Relaxed structures from a DFT study of a Si vacancy near the interface of Si4O5N2 on Si(001)

They can include metastable forms and reference structures, such as a clean host or a free molecule. Learned potentials proposed many of the starting structures, and made any amorphous part.

A periodic cell (H6N22O54Si153, charge +2), relaxed in r2SCAN:
235
Lattice="11.5491 0 0 0 11.5491 0 -0.5436 -0.5228 28.8671" pbc="T T T"
O 10.83 7.628 0.075
O 10.47 4.634 0.205
O 0.428 11.299 0.265
O 3.325 11.293 0.361
Si 10.343 11.362 0.39
O 5.165 6.011 0.534
Si 4.591 7.524 0.607
Si 4.972 11.259 0.585
Si 5.22 3.245 0.669
Si 2.187 3.542 0.657
Si 9.419 7.487 0.949
Si 2.305 7.532 1.006
Si 1.859 11.305 1.111
Si 9.778 5.269 1.595
O 5.616 8.067 1.761
Si 5.581 5.175 1.912
Si 9.622 1.469 2.013
Si 9.549 9.581 2.023
Si 5.513 1.478 2.092
Si 1.938 5.479 2.067
Si 1.87 1.783 2.235
Si 5.58 9.636 2.262
Si 1.843 9.363 2.368
Si 7.69 5.357 3.018
Si 7.585 1.622 3.258
Si 11.473 5.443 3.284
Si 7.633 9.583 3.411
Si 11.437 1.744 3.477
Si 3.819 5.492 3.47
Si 11.375 9.39 3.51
Si 3.745 1.669 3.606
Si 3.726 9.509 3.709
Si 7.645 7.41 4.511
Si 7.603 3.605 4.635
Si 11.407 7.378 4.732
Si 11.43 3.659 4.831
Si 3.792 7.448 4.838
Si 11.423 11.327 4.846
Si 3.775 3.638 4.894
Si 7.615 11.391 4.852
Si 3.702 11.386 5.036
Si 9.474 3.643 6.128
Si 5.777 7.447 6.07
Si 1.799 7.452 6.119
Si 9.469 7.452 6.062
Si 1.81 3.637 6.2
Si 5.743 3.625 6.15
Si 5.7 11.37 6.233
Si 9.516 11.389 6.206
Si 1.747 11.369 6.269
Si 1.804 5.576 7.55
Si 5.711 5.569 7.507
Si 9.471 5.577 7.504
Si 1.778 9.385 7.508
Si 5.705 9.379 7.489
Si 9.494 9.394 7.474
Si 1.784 1.744 7.595
Si 5.693 1.738 7.569
Si 9.506 1.755 7.561
Si 3.731 9.419 8.829
Si -0.128 1.739 8.939
Si 3.744 1.724 8.898
Si 7.592 1.72 8.935
Si -0.143 5.591 8.894
Si 3.762 5.593 8.882
Si 7.589 5.588 8.921
Si -0.137 9.429 8.868
Si 7.596 9.432 8.886
Si 3.729 3.649 10.244
Si -0.126 7.543 10.25
Si 3.716 7.545 10.24
Si 3.721 11.334 10.242
Si -0.127 3.663 10.271
Si 7.562 3.652 10.264
Si 7.575 7.537 10.265
Si -0.123 11.342 10.278
Si 7.571 11.346 10.296
Si 5.613 -0.193 11.649
Si 1.815 3.638 11.623
Si 9.486 3.617 11.604
Si 5.639 3.66 11.625
Si 1.795 7.537 11.641
Si 5.632 7.628 11.609
Si 9.511 7.581 11.614
Si 1.816 -0.204 11.657
Si 9.507 -0.19 11.658
Si 9.52 5.592 12.828
Si 1.789 5.57 12.949
Si 5.559 5.669 12.851
Si 1.784 1.729 13.035
Si 5.592 1.737 13.011
Si 9.482 1.73 13.036
Si 1.84 9.444 13.071
Si 5.649 9.501 13.107
Si 9.488 9.474 13.064
Si 7.555 5.757 14.04
Si -0.176 5.439 14.254
Si 3.714 5.665 14.322
Si -0.145 1.698 14.438
Si 7.521 1.705 14.382
Si 3.696 1.796 14.443
Si -0.12 9.422 14.409
Si 3.744 9.454 14.533
Si 7.594 9.618 14.513
Si 7.345 3.844 15.279
Si -0.098 7.365 15.539
Si 7.553 7.538 15.576
Si -0.157 -0.229 15.827
Si 3.743 -0.108 15.835
Si -0.233 3.613 15.826
Si 3.625 3.798 15.753
Si 3.744 7.474 15.884
Si 7.645 -0.021 16.07
Si 9.087 3.864 16.76
Si 5.646 4.44 16.807
Si 9.506 7.09 16.795
Si 5.8 6.801 16.946
Si 1.692 6.906 16.98
Si 1.762 0.153 17.081
H 1.751 1.652 17.073
Si 1.72 4.379 17.095
Si 5.592 -0.037 17.337
N 9.303 5.432 17.416
Si 9.712 -0.004 17.521
O 8.313 2.766 17.769
O 5.349 10.114 18.216
O 6.066 3.956 18.348
O 1.362 7.884 18.264
N 5.67 1.349 18.444
N 9.77 7.645 18.428
O 6.307 6.99 18.49
O 9.511 10.249 18.472
O 10.245 1.183 18.556
Si 6.925 2.599 18.628
O 1.978 3.697 18.564
Si 9.693 6.015 18.97
Si 1.841 -0.045 19.441
Si 9.393 8.955 19.447
O 11.126 5.447 19.467
N 3.566 -0.083 19.633
O 3.396 8.689 19.589
Si 4.42 9.952 19.572
Si 1.788 8.395 19.747
Si 4.556 1.337 19.816
Si 7.132 7.085 19.892
N 1.04 1.497 19.999
N 7.796 8.688 20.013
Si 10.857 1.364 20.085
O 7.457 2.323 20.118
Si 1.926 3.047 20.061
N 8.466 5.932 20.131
N 1.184 10.012 20.168
N 3.492 2.538 20.582
O 1.334 7.106 20.706
O 7.569 -0.283 20.819
Si 0.424 5.702 20.84
O 10.362 9.041 20.797
O 5.413 9.727 20.82
O 10.528 -0.001 20.856
H 6.111 6.865 20.915
O 10.201 2.52 21.031
O 1.32 4.305 20.985
Si 7.017 9.768 21.08
Si -0.157 10.248 21.248
Si 7.087 1.207 21.266
N 5.401 1.206 21.358
Si 8.974 5.658 21.752
N 10.717 5.86 22.038
H 2.967 0.517 22.108
Si 3.906 1.641 22.092
O 8.587 4.172 22.255
Si 9.269 2.714 22.383
O 8.035 1.656 22.497
O 8.04 6.719 22.548
O 7.303 9.293 22.611
O 0.356 10.594 22.763
O 5.566 7.491 23.342
Si 7.165 7.84 23.317
O 3.934 2.11 23.65
Si 10.914 6.192 23.722
O 10.114 2.597 23.762
H 1.145 4.685 23.855
O 10.796 7.803 23.968
H 7.025 4.388 24.311
O 3.118 8.141 24.328
Si 0.863 11.071 24.268
O 2.393 0.06 24.36
N 0.761 5.454 24.389
O 9.586 5.615 24.467
Si 4.604 7.55 24.648
O -0.019 0.75 24.902
Si 3.506 1.111 24.904
N 7.759 7.776 24.923
N 7.019 5.005 25.111
N 0.785 9.59 25.132
Si 10.328 1.828 25.182
Si 10.817 8.834 25.224
O 4.489 6.055 25.303
Si 8.298 6.115 25.311
O 9.692 9.99 25.275
O 4.806 0.294 25.419
Si 2.086 8.566 25.531
O 9.03 0.961 25.604
N 5.284 8.64 25.798
Si 1.22 5.591 26.049
Si 6.964 8.839 26.037
N 7.185 10.557 26.011
O 2.916 2.028 26.096
Si 5.634 5.182 26.098
O 1.667 7.146 26.217
Si 8.806 11.024 26.167
O 10.499 2.896 26.41
O 2.364 4.543 26.511
Si 5.872 -0.027 26.616
O 10.736 7.997 26.593
O 2.868 9.432 26.647
N 5.01 3.71 26.716
N 8.775 6.18 26.944
Si 3.349 3.336 26.97
N -0.12 5.349 27.131
Si 4.368 9.142 27.133
O 6.439 1.343 27.235
O 6.157 6.13 27.326
Si 10.343 6.65 27.379
O 7.364 8.397 27.563
Si 10.866 3.815 27.719
Si 6.189 2.881 27.798
O 9.239 10.939 27.761
Si 7.507 6.789 27.921
N 5.054 10.565 27.85
O 4.285 7.952 28.216
O 7.446 3.669 28.26
O 0.514 2.922 28.37
H 1.194 7.225 28.536
N 3.146 2.938 28.688

A periodic cell (H6N22O54Si153), relaxed in r2SCAN:
235
Lattice="11.5491 0 0 0 11.5491 0 -0.5436 -0.5228 28.8671" pbc="T T T"
O 10.82 7.614 0.086
O 10.468 4.625 0.204
O 0.419 11.292 0.277
O 3.316 11.267 0.339
Si 10.336 11.364 0.419
O 5.137 6.005 0.524
Si 4.571 7.515 0.618
Si 4.964 11.231 0.607
Si 5.222 3.253 0.696
Si 2.191 3.543 0.669
Si 2.288 7.535 1.021
Si 9.412 7.465 0.972
Si 1.863 11.298 1.118
Si 9.762 5.245 1.605
O 5.591 8.039 1.781
Si 5.55 5.168 1.914
Si 9.615 1.505 2.006
Si 9.54 9.568 2.03
Si 5.507 1.454 2.065
Si 1.93 5.473 2.058
Si 1.874 1.775 2.226
Si 5.565 9.622 2.248
Si 1.842 9.37 2.374
Si 7.655 5.373 3.026
Si 7.573 1.626 3.248
Si 11.464 5.44 3.282
Si 7.619 9.583 3.404
Si 11.431 1.746 3.461
Si 3.802 5.519 3.482
Si 11.37 9.386 3.512
Si 3.751 1.677 3.602
Si 3.73 9.514 3.716
Si 7.639 7.415 4.512
Si 7.587 3.605 4.63
Si 11.397 7.374 4.732
Si 11.424 3.654 4.827
Si 3.78 7.457 4.843
Si 11.413 11.329 4.839
Si 7.604 11.397 4.841
Si 3.768 3.643 4.881
Si 3.697 11.398 5.028
Si 9.461 3.647 6.121
Si 1.789 7.459 6.125
Si 5.764 7.452 6.077
Si 9.46 7.455 6.065
Si 1.803 3.644 6.196
Si 5.728 3.634 6.151
Si 5.69 11.378 6.231
Si 9.506 11.395 6.199
Si 1.74 11.38 6.261
Si 5.712 5.573 7.511
Si 9.465 5.578 7.506
Si 1.761 9.394 7.502
Si 5.705 9.386 7.487
Si 9.487 9.4 7.474
Si 1.774 1.748 7.59
Si 5.688 1.742 7.566
Si 9.496 1.758 7.559
Si 1.795 5.58 7.551
Si 3.719 9.428 8.82
Si 3.734 1.733 8.896
Si 7.582 1.731 8.937
Si -0.136 1.751 8.939
Si -0.15 5.595 8.898
Si 3.754 5.596 8.883
Si 7.582 5.592 8.928
Si -0.145 9.44 8.871
Si 7.589 9.443 8.89
Si 3.728 3.651 10.248
Si 3.71 7.555 10.236
Si 3.716 11.338 10.236
Si -0.134 3.668 10.28
Si 7.563 3.655 10.273
Si 7.575 7.544 10.27
Si -0.132 7.551 10.255
Si -0.131 11.352 10.284
Si 7.57 11.353 10.303
Si 5.604 -0.184 11.647
Si 1.81 3.645 11.625
Si 9.48 3.627 11.614
Si 5.634 3.667 11.629
Si 1.789 7.542 11.641
Si 5.624 7.637 11.605
Si 9.506 7.587 11.622
Si 1.813 -0.196 11.657
Si 9.502 -0.176 11.669
Si 9.52 5.599 12.842
Si 5.566 5.679 12.854
Si 1.783 1.736 13.043
Si 5.592 1.737 13.016
Si 1.79 5.575 12.959
Si 9.48 1.742 13.052
Si 1.838 9.451 13.073
Si 5.649 9.509 13.108
Si 9.488 9.481 13.073
Si 7.551 5.768 14.041
Si -0.177 5.446 14.259
Si 3.718 5.67 14.32
Si -0.146 1.707 14.442
Si 7.513 1.716 14.383
Si 3.696 1.804 14.443
Si -0.119 9.427 14.412
Si 3.742 9.458 14.532
Si 7.59 9.624 14.516
Si 7.356 3.855 15.287
Si -0.098 7.371 15.547
Si 7.558 7.545 15.587
Si -0.16 -0.222 15.833
Si 3.747 -0.102 15.837
Si -0.234 3.619 15.841
Si 3.632 3.807 15.761
Si 3.749 7.476 15.887
Si 7.645 -0.013 16.075
Si 9.09 3.87 16.758
Si 5.65 4.443 16.807
Si 9.508 7.096 16.795
Si 5.803 6.801 16.945
Si 1.698 6.905 16.976
Si 1.763 0.157 17.075
H 1.761 1.656 17.09
Si 1.722 4.382 17.091
Si 5.594 -0.034 17.331
N 9.304 5.439 17.426
Si 9.705 -0.001 17.517
O 8.32 2.771 17.78
O 5.354 10.118 18.224
O 1.37 7.88 18.271
N 5.673 1.351 18.45
O 6.066 3.958 18.356
N 9.775 7.649 18.437
O 6.304 6.993 18.497
O 9.511 10.257 18.483
O 10.246 1.18 18.564
Si 6.929 2.604 18.627
O 1.983 3.707 18.572
Si 9.697 6.018 18.97
Si 1.842 -0.043 19.431
Si 9.395 8.958 19.448
O 11.128 5.45 19.479
N 3.567 -0.081 19.639
O 3.4 8.692 19.602
Si 4.423 9.957 19.575
Si 1.792 8.396 19.748
Si 4.558 1.339 19.815
Si 7.136 7.085 19.892
N 1.043 1.501 20.002
N 7.799 8.689 20.02
Si 10.859 1.364 20.086
O 7.455 2.324 20.123
Si 1.928 3.05 20.061
N 8.472 5.935 20.136
N 1.186 10.013 20.168
N 3.493 2.538 20.588
O 1.338 7.109 20.716
O 7.571 -0.284 20.831
Si 0.427 5.705 20.848
O 10.363 9.045 20.804
O 5.415 9.73 20.827
O 10.536 0.003 20.868
H 6.119 6.865 20.92
O 10.203 2.518 21.037
O 1.323 4.307 20.994
Si 7.019 9.765 21.087
Si -0.151 10.247 21.25
Si 7.086 1.208 21.267
N 5.401 1.203 21.361
Si 8.977 5.66 21.756
N 10.719 5.862 22.047
H 2.964 0.511 22.107
Si 3.904 1.634 22.094
O 8.593 4.172 22.257
Si 9.271 2.712 22.387
O 8.032 1.658 22.501
O 8.041 6.72 22.552
O 7.301 9.29 22.617
O 0.365 10.584 22.766
O 5.566 7.485 23.347
Si 7.165 7.836 23.326
O 3.936 2.098 23.651
Si 10.911 6.189 23.733
O 10.111 2.587 23.767
H 1.124 4.666 23.867
O 10.793 7.799 23.98
H 7.039 4.365 24.325
O 3.122 8.127 24.329
Si 0.868 11.06 24.274
O 2.397 0.051 24.361
N 0.757 5.447 24.395
O 9.579 5.609 24.467
Si 4.608 7.537 24.659
O -0.018 0.741 24.899
Si 3.51 1.104 24.913
N 7.76 7.772 24.929
N 7.016 5.003 25.107
N 0.788 9.579 25.135
Si 10.328 1.818 25.192
Si 10.819 8.826 25.243
O 4.491 6.041 25.303
Si 8.294 6.108 25.32
O 9.695 9.983 25.296
O 4.809 0.286 25.425
Si 2.091 8.554 25.534
O 9.034 0.946 25.61
N 5.284 8.628 25.806
N 7.184 10.547 26.021
O 2.908 2.022 26.092
Si 5.632 5.161 26.105
Si 1.219 5.578 26.059
Si 6.963 8.829 26.051
O 1.669 7.135 26.215
Si 8.804 11.015 26.192
O 10.504 2.888 26.41
O 2.363 4.529 26.504
Si 5.867 -0.037 26.637
O 10.744 7.983 26.605
O 2.873 9.423 26.642
N 5.006 3.693 26.713
N 8.776 6.175 26.947
Si 3.346 3.323 26.988
N -0.122 5.339 27.135
Si 4.369 9.131 27.147
O 6.437 1.334 27.244
O 6.158 6.123 27.32
Si 10.342 6.638 27.395
O 7.365 8.381 27.571
Si 10.869 3.803 27.733
Si 6.182 2.872 27.824
O 9.235 10.934 27.779
Si 7.506 6.77 27.937
N 5.053 10.55 27.858
O 7.452 3.671 28.227
O 4.279 7.932 28.215
O 0.52 2.91 28.369
H 1.182 7.229 28.548
N 3.145 2.927 28.687

A periodic cell (H6N22O54Si153, charge +1, net moment 1 μB), relaxed in r2SCAN:
235
Lattice="11.5491 0 0 0 11.5491 0 -0.5436 -0.5228 28.8671" pbc="T T T"
O 10.812 7.621 0.048
O 10.345 4.558 0.122
O 0.417 11.336 0.238
O 3.323 11.315 0.287
Si 10.324 11.373 0.442
O 5.169 6.037 0.602
Si 4.577 7.549 0.624
Si 4.965 11.279 0.578
Si 2.264 3.588 0.714
Si 5.251 3.435 0.933
Si 9.439 7.442 0.991
Si 2.295 7.585 1.013
Si 1.861 11.342 1.077
Si 9.804 5.248 1.642
O 5.6 8.106 1.763
Si 9.649 1.642 1.928
Si 9.549 9.574 1.988
Si 5.566 1.483 2.059
Si 5.543 5.355 2.109
Si 1.964 5.53 2.074
Si 1.893 1.802 2.218
Si 5.578 9.685 2.252
Si 1.842 9.427 2.357
Si 7.705 5.437 3.109
Si 7.643 1.652 3.255
Si -0.051 5.455 3.306
Si 11.438 1.77 3.447
Si 7.643 9.626 3.394
Si 11.371 9.415 3.499
Si 3.774 1.732 3.584
Si 3.76 5.615 3.583
Si 3.73 9.576 3.702
Si 7.653 7.486 4.547
Si 7.599 3.625 4.648
Si 11.403 7.419 4.731
Si 11.448 3.661 4.826
Si 7.625 11.438 4.836
Si 11.436 11.375 4.814
Si 3.78 3.68 4.902
Si 3.77 7.557 4.897
Si 3.716 11.453 5.02
Si 9.483 3.674 6.127
Si 5.773 7.498 6.1
Si 9.479 7.49 6.085
Si 1.813 3.668 6.212
Si 5.744 3.664 6.166
Si 1.777 7.505 6.154
Si 5.711 11.403 6.224
Si 9.532 11.417 6.192
Si 1.752 11.409 6.251
Si 5.717 5.606 7.52
Si 9.475 5.603 7.512
Si 1.767 9.441 7.518
Si 5.711 9.428 7.505
Si 9.503 9.439 7.484
Si 1.783 1.768 7.596
Si 5.698 1.764 7.569
Si 9.511 1.778 7.556
Si 1.803 5.61 7.559
Si 3.724 9.449 8.833
Si -0.128 1.771 8.944
Si 3.743 1.75 8.898
Si 7.595 1.751 8.935
Si -0.142 5.619 8.907
Si 3.76 5.62 8.892
Si 7.592 5.617 8.932
Si -0.136 9.471 8.887
Si 7.602 9.469 8.897
Si 3.734 3.67 10.249
Si 3.714 7.577 10.246
Si 3.72 11.359 10.243
Si -0.128 -0.171 10.296
Si 7.577 -0.172 10.308
Si -0.128 3.687 10.284
Si 7.569 3.675 10.272
Si -0.125 7.575 10.261
Si 7.581 7.568 10.274
Si 5.609 -0.168 11.648
Si 9.484 3.642 11.615
Si 1.816 3.659 11.627
Si 5.639 3.681 11.628
Si 1.793 7.557 11.649
Si 9.511 7.605 11.626
Si 5.63 7.652 11.609
Si 1.818 -0.178 11.663
Si 9.505 -0.157 11.677
Si 9.521 5.614 12.843
Si 5.57 5.692 12.853
Si 1.786 1.751 13.047
Si 5.593 1.75 13.016
Si 1.791 5.587 12.96
Si 9.48 1.759 13.057
Si 1.839 9.467 13.077
Si 5.65 9.524 13.109
Si 9.489 9.497 13.076
Si 7.552 5.773 14.041
Si -0.177 5.453 14.257
Si 3.719 5.677 14.318
Si -0.144 1.718 14.442
Si 7.51 1.724 14.384
Si 3.699 1.814 14.446
Si -0.118 9.439 14.412
Si 3.743 9.469 14.532
Si 7.589 9.635 14.516
Si 7.348 3.859 15.288
Si -0.099 7.381 15.543
Si 7.549 7.554 15.582
Si -0.163 -0.212 15.835
Si 3.748 -0.095 15.84
Si -0.238 3.626 15.84
Si 3.629 3.814 15.761
Si 3.743 7.484 15.881
Si 7.64 -0.005 16.077
Si 9.084 3.869 16.753
Si 5.644 4.447 16.81
Si 9.501 7.101 16.776
Si 5.792 6.805 16.932
Si 1.695 6.908 16.968
Si 1.762 0.164 17.073
H 1.763 1.663 17.105
Si 1.717 4.387 17.085
Si 5.592 -0.033 17.337
N 9.294 5.444 17.409
Si 9.697 0.004 17.511
O 8.317 2.782 17.797
O 5.351 10.123 18.24
O 1.367 7.875 18.273
O 6.057 3.962 18.364
N 9.766 7.649 18.426
N 5.671 1.351 18.466
O 6.282 6.999 18.492
O 9.503 10.263 18.484
O 10.233 1.182 18.571
Si 6.923 2.612 18.636
O 1.974 3.712 18.572
Si 9.689 6.018 18.948
Si 1.835 -0.045 19.425
Si 9.385 8.956 19.432
O 11.117 5.442 19.462
O 3.394 8.691 19.618
Si 4.417 9.956 19.584
N 3.559 -0.082 19.657
Si 1.785 8.393 19.745
Si 4.551 1.338 19.819
Si 7.124 7.084 19.871
N 1.033 1.499 20.007
N 7.791 8.685 20.014
Si 10.851 1.359 20.086
O 7.443 2.33 20.139
Si 1.915 3.048 20.053
N 8.46 5.926 20.117
N 1.177 10.01 20.167
N 3.479 2.539 20.592
O 1.323 7.106 20.718
O 7.558 -0.285 20.843
Si 0.419 5.698 20.824
O 10.346 9.034 20.796
O 5.407 9.725 20.842
O 10.526 -0.001 20.874
H 6.124 6.862 20.916
O 1.314 4.306 20.994
O 10.199 2.505 21.057
Si 7.013 9.761 21.077
Si -0.169 10.234 21.231
Si 7.07 1.208 21.273
N 5.385 1.21 21.383
Si 8.964 5.628 21.72
N 10.701 5.835 22.024
H 2.948 0.507 22.116
Si 3.877 1.639 22.086
O 8.579 4.155 22.267
Si 9.259 2.693 22.394
O 8.014 1.647 22.518
O 8.027 6.661 22.56
O 7.313 9.267 22.611
O 0.327 10.549 22.766
O 5.551 7.482 23.309
Si 7.161 7.807 23.284
O 3.867 2.11 23.659
Si 10.895 6.168 23.696
O 10.081 2.576 23.796
H 1.245 4.79 23.787
O 10.758 7.782 23.926
H 6.994 4.401 24.261
O 3.09 8.134 24.306
Si 0.825 11.025 24.258
O 2.353 0.021 24.354
N 0.736 5.434 24.378
O 9.592 5.581 24.484
Si 4.586 7.583 24.602
O -0.042 0.707 24.905
Si 3.456 1.075 24.878
N 7.724 7.699 24.909
N 7.041 4.89 25.149
N 0.764 9.547 25.132
Si 10.316 1.789 25.199
Si 10.799 8.789 25.198
O 4.778 0.24 25.328
O 4.498 6.079 25.267
Si 8.305 6.071 25.316
O 9.685 9.951 25.27
Si 2.068 8.537 25.532
O 9.015 0.921 25.629
N 5.266 8.645 25.766
Si 5.615 5.205 26.04
Si 1.183 5.57 26.035
Si 6.953 8.775 26.013
N 7.2 10.482 25.958
O 2.909 1.943 26.143
O 1.676 7.109 26.212
Si 8.819 10.973 26.193
Si 5.84 -0.172 26.488
O 10.506 2.828 26.454
N 4.918 3.673 26.495
O 2.337 4.506 26.468
O 10.703 7.918 26.537
O 2.86 9.395 26.642
O 6.473 1.29 26.962
Si 3.254 3.294 26.987
N 8.741 6.118 26.956
N -0.142 5.314 27.115
Si 4.359 9.113 27.136
Si 5.994 2.729 27.331
O 6.179 5.945 27.374
Si 10.319 6.606 27.38
O 7.298 8.324 27.539
Si 10.891 3.78 27.746
N 5.051 10.562 27.801
O 9.202 10.895 27.779
Si 7.493 6.748 27.965
O 4.337 7.889 28.168
O 0.621 2.993 28.37
H 1.189 7.232 28.533
N 3.286 2.992 28.707
O 6.146 3.046 28.857

A periodic cell (H6N22O54Si153, charge +2), relaxed in r2SCAN:
235
Lattice="11.5491 0 0 0 11.5491 0 -0.5436 -0.5228 28.8671" pbc="T T T"
O 10.34 4.544 0.129
O 10.804 7.596 0.06
O 0.42 11.326 0.244
O 3.327 11.306 0.294
Si 10.332 11.367 0.426
O 5.163 6.031 0.601
Si 4.575 7.544 0.621
Si 4.971 11.27 0.57
Si 2.264 3.583 0.707
Si 5.249 3.427 0.921
Si 9.424 7.439 0.991
Si 2.291 7.579 1.008
Si 1.867 11.331 1.079
Si 9.807 5.231 1.639
O 5.59 8.095 1.771
Si 9.644 1.582 1.968
Si 9.547 9.567 2.012
Si 5.559 1.477 2.054
Si 5.535 5.346 2.102
Si 1.967 5.524 2.07
Si 1.896 1.796 2.217
Si 5.576 9.676 2.249
Si 1.847 9.416 2.359
Si 7.694 5.426 3.105
Si 7.628 1.652 3.255
Si -0.046 5.45 3.299
Si 11.442 1.772 3.446
Si 7.636 9.62 3.401
Si 11.377 9.41 3.503
Si 3.775 1.726 3.587
Si 3.758 5.609 3.583
Si 3.732 9.571 3.705
Si 7.655 7.473 4.545
Si 7.6 3.62 4.655
Si 11.411 7.406 4.734
Si 11.444 3.66 4.836
Si 7.624 11.427 4.846
Si 11.427 11.355 4.831
Si 3.78 3.676 4.902
Si 3.773 7.55 4.897
Si 3.717 11.448 5.023
Si 9.48 3.673 6.132
Si 5.772 7.491 6.102
Si 9.481 7.49 6.081
Si 1.813 3.668 6.212
Si 5.74 3.663 6.169
Si 1.781 7.505 6.155
Si 5.706 11.41 6.231
Si 9.525 11.425 6.201
Si 1.754 11.417 6.255
Si 5.719 5.603 7.523
Si 9.477 5.604 7.514
Si 1.765 9.437 7.52
Si 5.717 9.424 7.501
Si 9.503 9.433 7.486
Si 1.782 1.77 7.601
Si 5.698 1.766 7.575
Si 9.51 1.782 7.566
Si 1.804 5.608 7.562
Si 3.727 9.459 8.831
Si -0.129 1.777 8.949
Si 3.742 1.755 8.903
Si 7.593 1.756 8.941
Si -0.142 5.622 8.907
Si 3.762 5.622 8.893
Si 7.593 5.62 8.933
Si -0.138 9.479 8.888
Si 7.601 9.475 8.898
Si 3.717 7.579 10.242
Si 3.723 11.362 10.245
Si -0.126 -0.166 10.299
Si 7.579 -0.168 10.31
Si -0.127 3.692 10.287
Si 3.734 3.673 10.252
Si 7.57 3.679 10.275
Si -0.123 7.577 10.26
Si 7.584 7.569 10.273
Si 9.484 3.648 11.617
Si 1.816 3.666 11.63
Si 5.641 3.686 11.631
Si 1.795 7.567 11.647
Si 9.511 7.612 11.626
Si 5.633 7.66 11.61
Si 1.818 -0.172 11.666
Si 5.612 -0.163 11.651
Si 9.505 -0.151 11.679
Si 9.524 5.62 12.841
Si 5.568 5.696 12.853
Si 1.789 1.756 13.049
Si 5.595 1.756 13.018
Si 1.795 5.595 12.959
Si 9.484 1.763 13.058
Si 1.843 9.472 13.079
Si 5.653 9.529 13.111
Si 9.492 9.503 13.077
Si 7.554 5.781 14.043
Si -0.176 5.462 14.258
Si 3.72 5.686 14.321
Si -0.143 1.723 14.445
Si 7.513 1.728 14.386
Si 3.701 1.819 14.449
Si -0.117 9.445 14.415
Si 3.746 9.475 14.535
Si 7.592 9.641 14.519
Si 7.348 3.865 15.285
Si -0.094 7.386 15.544
Si 7.551 7.56 15.582
Si -0.158 -0.207 15.836
Si 3.751 -0.09 15.842
Si -0.233 3.633 15.837
Si 3.632 3.819 15.761
Si 3.746 7.491 15.884
Si 7.644 0 16.078
Si 9.084 3.873 16.754
Si 5.648 4.452 16.812
Si 9.503 7.104 16.78
Si 5.795 6.81 16.936
Si 1.697 6.913 16.974
Si 1.765 0.167 17.078
H 1.764 1.667 17.102
Si 1.721 4.391 17.09
Si 5.594 -0.03 17.341
N 9.298 5.446 17.407
Si 9.701 0.008 17.516
O 8.318 2.783 17.791
O 5.355 10.124 18.239
O 1.367 7.88 18.274
O 6.063 3.965 18.361
N 9.767 7.651 18.426
N 5.674 1.354 18.464
O 6.286 7.001 18.493
O 9.504 10.263 18.481
O 10.236 1.185 18.571
Si 6.927 2.612 18.637
O 1.977 3.712 18.57
Si 9.692 6.02 18.95
Si 1.839 -0.044 19.431
Si 9.386 8.958 19.433
O 11.12 5.445 19.461
O 3.397 8.691 19.614
Si 4.42 9.956 19.584
N 3.564 -0.081 19.654
Si 1.788 8.395 19.748
Si 4.554 1.34 19.819
Si 7.127 7.085 19.875
N 1.037 1.5 20.006
N 7.793 8.685 20.015
Si 10.855 1.36 20.088
O 7.45 2.327 20.137
Si 1.919 3.049 20.055
N 8.461 5.925 20.117
N 1.181 10.011 20.17
N 3.483 2.54 20.591
O 1.325 7.107 20.719
O 7.561 -0.286 20.845
Si 0.421 5.699 20.825
O 10.349 9.034 20.794
O 5.41 9.724 20.843
O 10.529 -0.001 20.873
H 6.125 6.861 20.918
O 1.317 4.307 20.992
O 10.202 2.506 21.058
Si 7.015 9.76 21.08
Si -0.168 10.234 21.232
Si 7.073 1.207 21.274
N 5.388 1.211 21.381
Si 8.966 5.625 21.72
N 10.703 5.833 22.025
H 2.952 0.507 22.115
Si 3.881 1.64 22.086
O 8.581 4.153 22.269
Si 9.261 2.691 22.394
O 8.017 1.645 22.519
O 8.029 6.656 22.564
O 7.314 9.263 22.614
O 0.321 10.543 22.77
O 5.551 7.477 23.309
Si 7.161 7.801 23.283
O 3.868 2.107 23.661
Si 10.895 6.158 23.698
O 10.084 2.572 23.797
H 1.275 4.815 23.783
O 10.755 7.771 23.938
H 6.994 4.387 24.267
O 3.085 8.127 24.309
Si 0.823 11.018 24.259
O 2.35 0.014 24.352
N 0.735 5.425 24.383
O 9.595 5.569 24.491
Si 4.583 7.578 24.598
O -0.044 0.699 24.912
Si 3.452 1.068 24.874
N 7.721 7.689 24.911
N 0.762 9.542 25.137
Si 10.315 1.783 25.197
N 7.041 4.877 25.154
Si 10.799 8.78 25.205
O 4.775 0.234 25.328
O 4.495 6.073 25.265
Si 8.304 6.061 25.315
O 9.683 9.942 25.272
Si 2.065 8.53 25.535
O 9.013 0.916 25.631
N 5.265 8.638 25.766
Si 5.611 5.199 26.036
Si 1.181 5.565 26.038
Si 6.951 8.767 26.011
N 7.199 10.475 25.958
O 2.905 1.935 26.142
O 1.672 7.104 26.221
Si 8.816 10.967 26.184
Si 5.84 -0.177 26.482
O 10.5 2.82 26.458
N 4.915 3.668 26.492
O 2.334 4.502 26.478
O 10.698 7.919 26.554
O 2.857 9.388 26.647
O 6.476 1.284 26.958
Si 3.252 3.285 26.979
N 8.737 6.109 26.96
N -0.145 5.309 27.12
Si 4.358 9.109 27.132
Si 5.996 2.725 27.319
O 6.172 5.938 27.376
Si 10.314 6.599 27.383
O 7.295 8.319 27.541
Si 10.887 3.773 27.742
N 5.052 10.558 27.799
O 9.2 10.887 27.778
Si 7.486 6.742 27.958
O 4.341 7.892 28.176
O 0.611 2.982 28.377
H 1.174 7.237 28.534
N 3.282 2.982 28.705
O 6.142 3.036 28.849
